Relaxed structures: Cmc21 WP2(021) on Fm-3m TiN(100)

4 cells of WP2(021) on 10 of TiN(100), with [3-12] along [010]; the film is strained by −0.9% and −4.6% in the plane and +1.9% along its normal. The learned potential PET-MAD placed the film on the substrate, for up to three pairs of terminations. DFT then relaxed up to 6 Å on each side of the interface, with the rest of the substrate held and the rest of the film rigid, and the same atoms of each slab alone.

The interface (60 N, 64 P, 60 Ti and 32 W atoms), relaxed in r2SCAN+rVV10:
216
Lattice="-5.9858 5.9858 0 -8.9787 -5.9858 0 0 0 40.96" pbc="T T F"
N -8.977 -2.993 6.804
N -5.984 -2.993 6.804
N -11.97 0 6.804
N -8.977 0 6.804
N -5.984 0 6.804
N -2.992 0 6.804
N -8.977 2.992 6.804
N -5.984 2.993 6.804
N -2.991 2.993 6.804
N -5.984 5.985 6.804
Ti -7.482 -4.492 6.986
Ti -10.475 -1.499 6.986
Ti -7.482 -1.499 6.986
Ti -4.489 -1.499 6.986
Ti -10.475 1.494 6.986
Ti -7.482 1.494 6.986
Ti -4.489 1.494 6.986
Ti -1.496 1.494 6.986
Ti -7.482 4.487 6.986
Ti -4.489 4.487 6.986
N -7.482 -4.491 8.967
Ti -8.981 -2.995 8.987
Ti -5.988 -2.995 8.987
N -10.475 -1.498 8.967
N -7.483 -1.498 8.967
N -4.49 -1.498 8.967
Ti -11.974 -0.002 8.987
Ti -8.981 -0.002 8.987
Ti -5.988 -0.002 8.987
Ti -2.995 -0.002 8.987
Ti -0.002 -0.002 8.987
N -10.475 1.495 8.967
N -7.482 1.495 8.967
N -4.49 1.495 8.967
N -1.497 1.495 8.967
Ti -8.981 2.991 8.987
Ti -5.988 2.991 8.987
Ti -2.995 2.991 8.987
N -7.483 4.488 8.967
N -4.49 4.488 8.967
Ti -7.485 -4.49 11.067
N -8.979 -2.994 11.097
N -5.986 -2.994 11.097
Ti -10.478 -1.497 11.067
Ti -7.485 -1.497 11.067
Ti -4.492 -1.497 11.067
N -11.972 -0.001 11.097
N -8.979 -0.001 11.097
N -5.986 -0.001 11.097
N -2.993 -0.001 11.097
N 0 -0.001 11.097
Ti -10.478 1.496 11.067
Ti -7.485 1.496 11.067
Ti -4.492 1.496 11.067
Ti -1.499 1.496 11.067
N -8.979 2.992 11.097
N -5.986 2.992 11.097
N -2.993 2.992 11.097
Ti -7.485 4.489 11.067
Ti -4.492 4.489 11.067
N -7.483 -4.49 13.178
Ti -8.983 -2.983 13.22
Ti -5.981 -3.006 13.23
N -10.477 -1.493 13.178
N -7.48 -1.499 13.18
N -4.486 -1.505 13.183
Ti -11.969 -0.005 13.225
Ti -8.979 0.01 13.225
Ti -5.976 -0.017 13.224
Ti -2.998 0.001 13.223
Ti -0.002 0.003 13.203
N -10.474 1.494 13.19
N -7.478 1.492 13.178
N -4.489 1.491 13.173
N -1.498 1.498 13.166
Ti -8.98 2.995 13.222
Ti -5.976 2.979 13.201
Ti -2.995 2.992 13.223
N -7.48 4.486 13.168
N -4.491 4.488 13.172
N -8.981 -5.979 15.317
Ti -10.442 -4.497 15.272
Ti -7.472 -4.49 15.313
N -8.978 -2.984 15.312
Ti -10.474 -1.47 15.3
Ti -7.476 -1.5 15.328
Ti -4.49 -1.536 15.31
N -8.975 -0.002 15.341
N -5.977 -0.02 15.337
N -2.994 -0.006 15.325
Ti -10.473 1.491 15.328
Ti -7.478 1.491 15.318
Ti -4.526 1.495 15.284
N -5.976 2.978 15.341
N -2.99 2.989 15.327
Ti -7.446 4.456 15.28
Ti -4.518 4.505 15.287
N -5.982 -3.001 15.364
N -11.973 -0.001 15.365
N -8.973 2.982 15.356
Ti -2.995 0.01 17.306
Ti -2.984 2.969 17.311
N -7.464 4.519 17.32
N -7.504 -4.493 17.388
Ti -9.011 -2.958 17.375
N -10.505 -1.489 17.43
N -7.474 -1.506 17.391
Ti -5.935 -0.052 17.427
Ti -8.993 0.034 17.426
Ti -0.062 0.016 17.409
N -7.441 1.485 17.367
N -4.454 1.46 17.387
N -1.528 1.52 17.361
Ti -8.905 3.033 17.446
N -4.499 4.468 17.37
Ti -5.966 -3.048 17.465
N -4.449 -1.521 17.456
Ti -12.033 -0.054 17.454
N -10.47 1.488 17.476
Ti -5.911 2.961 17.475
P -7.732 3.256 19.817
P -8.866 -2.778 19.882
P -8.321 0.226 19.87
P -0.521 0.204 19.886
P -5.523 2.842 20.05
P -6.721 -3.175 20.09
P -13.299 -0.182 20.088
P -6.172 -0.172 20.058
P -11.464 -2.209 21.3
P -3.241 0.822 21.272
P -4.003 -2.167 21.413
P -10.719 0.806 21.411
W -10.05 -4.092 21.567
W -9.35 -1.11 21.61
W -1.863 -1.057 21.559
W -8.633 1.907 21.614
W -5.545 1.26 21.999
W -4.771 4.226 22.001
W -6.262 -1.729 22.051
W -12.969 1.252 22.068
P -9.041 -5.888 22.863
P -8.31 -2.892 22.878
P -7.567 0.114 22.872
P -6.819 3.112 22.854
P -5.638 -3.472 23.714
P -12.374 -0.484 23.71
P -4.895 -0.467 23.692
P -4.147 2.521 23.669
P -11.059 -3.873 23.893
P -10.311 -0.887 23.909
P -2.827 -0.872 23.897
P -9.562 2.114 23.917
P -9.103 -5.833 25.018
P -8.356 -2.839 25.027
P -7.605 0.158 25.024
P -6.859 3.15 25.009
W -6.17 -1.76 25.367
W -12.904 1.233 25.367
W -5.422 1.233 25.367
W -4.674 4.226 25.367
W -10.605 -2.41 25.84
W -9.857 0.583 25.84
W -2.375 0.583 25.84
W -9.109 3.576 25.84
P -11.906 -0.559 26.655
P -4.424 -0.559 26.655
P -11.158 2.434 26.655
P -3.676 2.434 26.655
P -9.966 -4.143 27.461
P -9.218 -1.151 27.461
P -1.735 -1.151 27.461
P -8.47 1.842 27.461
P -7.887 -4.525 27.667
P -7.138 -1.532 27.667
P -6.39 1.461 27.667
P -5.642 4.454 27.667
P -11.931 -0.501 28.802
P -4.448 -0.501 28.802
P -11.182 2.492 28.802
P -3.7 2.492 28.802
W -10.493 -2.419 29.147
W -9.745 0.574 29.147
W -2.263 0.574 29.147
W -8.997 3.567 29.147
W -7.497 -3.061 29.598
W -14.231 -0.068 29.598
W -6.749 -0.068 29.598
W -6 2.925 29.598
P -9.514 -4.198 30.505
P -8.766 -1.205 30.505
P -8.018 1.788 30.505
P -7.269 4.781 30.505
P -6.058 -1.817 31.148
P -12.792 1.176 31.148
P -5.309 1.176 31.148
P -4.561 4.169 31.148
P -11.484 -2.24 31.401
P -4.002 -2.24 31.401
P -10.736 0.753 31.401
P -3.253 0.753 31.401
P -9.569 -4.157 32.734
W -7.325 -3.094 32.745
P -8.82 -1.164 32.734
W -14.059 -0.102 32.745
W -6.577 -0.102 32.745
P -8.072 1.829 32.734
W -5.829 2.891 32.745
P -7.324 4.822 32.734
W -11.152 -0.747 33.219
W -3.67 -0.747 33.219
W -10.404 2.245 33.219
W -2.922 2.245 33.219
P -5.66 -1.881 34.17
P -12.394 1.112 34.17
P -4.912 1.112 34.17
P -4.164 4.105 34.17

The strained slab of Cmc21 WP2(021) alone (64 P and 32 W atoms), relaxed in r2SCAN+rVV10:
96
Lattice="-5.9858 5.9858 0 -8.9787 -5.9858 0 0 0 28" pbc="T T F"
P -9.43 -2.64 6.711
P -7.937 3.347 6.712
P -8.309 0.261 6.824
P -0.816 0.259 6.827
P -13.612 -0.187 7.201
P -6.144 -0.183 7.2
P -7.454 -3.052 7.503
P -5.958 2.941 7.502
P -11.429 -2.216 8.509
P -3.949 -2.214 8.505
P -10.675 0.791 8.494
P -3.191 0.791 8.487
W -10.031 -4.096 8.658
W -9.287 -1.115 8.675
W -1.802 -1.116 8.676
W -8.539 1.89 8.657
W -6.251 -1.769 9.161
W -12.981 1.224 9.181
W -5.501 1.224 9.179
W -4.752 4.216 9.163
P -9.005 -5.901 9.984
P -8.268 -2.912 10.033
P -7.509 0.085 9.983
P -6.773 3.07 10.033
P -5.591 -3.507 10.813
P -12.329 -0.523 10.835
P -4.847 -0.522 10.833
P -4.094 2.479 10.811
P -11.005 -3.907 11.012
P -10.255 -0.906 11.009
P -2.773 -0.906 11.008
P -9.509 2.079 11.013
P -9.063 -5.864 12.141
P -7.567 0.122 12.14
P -8.316 -2.869 12.18
P -6.819 3.116 12.181
W -6.13 -1.792 12.485
W -12.864 1.201 12.485
W -5.381 1.201 12.485
W -4.633 4.194 12.485
W -10.565 -2.442 12.958
W -9.816 0.551 12.958
W -2.334 0.551 12.958
W -9.068 3.544 12.958
P -11.866 -0.592 13.773
P -4.383 -0.592 13.773
P -11.117 2.401 13.773
P -3.635 2.401 13.773
P -9.925 -4.176 14.579
P -9.177 -1.183 14.579
P -8.429 1.81 14.579
P -7.681 4.803 14.579
P -7.846 -4.558 14.785
P -7.098 -1.565 14.785
P -6.35 1.428 14.785
P -5.601 4.421 14.785
P -11.89 -0.534 15.92
P -4.408 -0.534 15.92
P -11.142 2.459 15.92
P -3.659 2.459 15.92
W -10.453 -2.451 16.265
W -9.705 0.542 16.265
W -2.222 0.542 16.265
W -8.957 3.535 16.265
W -7.456 -3.094 16.716
W -14.19 -0.101 16.716
W -6.708 -0.101 16.716
W -5.96 2.892 16.716
P -9.473 -4.231 17.623
P -8.725 -1.238 17.623
P -7.977 1.755 17.623
P -7.229 4.748 17.623
P -6.017 -1.85 18.267
P -12.751 1.143 18.267
P -5.269 1.143 18.267
P -4.521 4.136 18.267
P -11.443 -2.273 18.519
P -3.961 -2.273 18.519
P -10.695 0.72 18.519
P -3.213 0.72 18.519
P -9.528 -4.189 19.852
W -7.285 -3.127 19.863
P -8.78 -1.197 19.852
W -14.019 -0.134 19.863
W -6.537 -0.134 19.863
P -8.032 1.796 19.852
W -5.788 2.859 19.863
P -7.283 4.789 19.852
W -11.112 -0.78 20.337
W -3.63 -0.78 20.337
W -10.364 2.213 20.337
W -2.881 2.213 20.337
P -5.62 -1.913 21.288
P -12.354 1.08 21.288
P -4.871 1.08 21.288
P -4.123 4.073 21.288
